Relaxed structures: FrCuS

In FrCuS, every Cu atom was replaced by Li, Ag or Au. Each began in the structure of FrCuS, and the atoms and the lattice relaxed within its symmetry.

FrCuS (Cmcm), relaxed in PBEsol (our DFT code):
{"group": "Cmcm", "cell": {"a": 5.368, "b": 14.839, "c": 5.079}, "sites": [["Cu", "4a", 0, 0, 0], ["Fr", "4c", 0, 0.3538, 0.75], ["S", "4c", 0, 0.1158, 0.75]]}

FrCuS (Cmcm), relaxed in rMS-RPBEl (VASP):
{"group": "Cmcm", "cell": {"a": 5.659, "b": 15.45, "c": 5.217}, "sites": [["Cu", "4a", 0, 0, 0], ["Fr", "4c", 0, 0.3561, 0.75], ["S", "4c", 0, 0.1118, 0.75]]}

FrCuS (Cmcm), relaxed in r2SCAN+rVV10 (our DFT code):
{"group": "Cmcm", "cell": {"a": 5.377, "b": 14.924, "c": 5.085}, "sites": [["Cu", "4a", 0, 0, 0], ["Fr", "4c", 0, 0.3533, 0.75], ["S", "4c", 0, 0.1155, 0.75]]}

FrLiS (Cmcm), relaxed in PBEsol (our DFT code):
{"group": "Cmcm", "cell": {"a": 5.159, "b": 15.469, "c": 5.246}, "sites": [["Fr", "4c", 0, 0.3385, 0.25], ["Li", "4a", 0, 0, 0], ["S", "4c", 0, 0.1153, 0.25]]}

FrLiS (Cmcm), relaxed in rMS-RPBEl (VASP):
{"group": "Cmcm", "cell": {"a": 5.581, "b": 15.635, "c": 5.501}, "sites": [["Fr", "4c", 0, 0.3406, 0.75], ["Li", "4a", 0, 0, 0], ["S", "4c", 0, 0.113, 0.75]]}

FrLiS (Cmcm), relaxed in r2SCAN+rVV10 (our DFT code):
{"group": "Cmcm", "cell": {"a": 5.144, "b": 15.63, "c": 5.284}, "sites": [["Fr", "4c", 0, 0.3376, 0.25], ["Li", "4a", 0, 0, 0], ["S", "4c", 0, 0.1137, 0.25]]}

FrAgS (Cmcm), relaxed in PBEsol (our DFT code):
{"group": "Cmcm", "cell": {"a": 5.226, "b": 15.464, "c": 5.516}, "sites": [["Ag", "4a", 0, 0, 0], ["Fr", "4c", 0, 0.3478, 0.25], ["S", "4c", 0, 0.1229, 0.25]]}

FrAgS (Cmcm), relaxed in rMS-RPBEl (VASP):
{"group": "Cmcm", "cell": {"a": 5.661, "b": 15.883, "c": 5.68}, "sites": [["Ag", "4a", 0, 0, 0], ["Fr", "4c", 0, 0.35, 0.25], ["S", "4c", 0, 0.1193, 0.25]]}

FrAgS (Cmcm), relaxed in r2SCAN+rVV10 (our DFT code):
{"group": "Cmcm", "cell": {"a": 5.085, "b": 15.769, "c": 5.524}, "sites": [["Ag", "4a", 0, 0, 0], ["Fr", "4c", 0, 0.3447, 0.25], ["S", "4c", 0, 0.1222, 0.25]]}

FrAuS (Cmcm), relaxed in PBEsol (our DFT code):
{"group": "Cmcm", "cell": {"a": 5.305, "b": 14.995, "c": 5.711}, "sites": [["Au", "4a", 0, 0, 0], ["Fr", "4c", 0, 0.3556, 0.25], ["S", "4c", 0, 0.1222, 0.25]]}

FrAuS (Cmcm), relaxed in rMS-RPBEl (VASP):
{"group": "Cmcm", "cell": {"a": 5.713, "b": 15.318, "c": 5.95}, "sites": [["Au", "4a", 0, 0, 0], ["Fr", "4c", 0, 0.3598, 0.25], ["S", "4c", 0, 0.1167, 0.25]]}

FrAuS (Cmcm), relaxed in r2SCAN+rVV10 (our DFT code):
{"group": "Cmcm", "cell": {"a": 5.137, "b": 15.3, "c": 5.71}, "sites": [["Au", "4a", 0, 0, 0], ["Fr", "4c", 0, 0.3518, 0.25], ["S", "4c", 0, 0.121, 0.25]]}
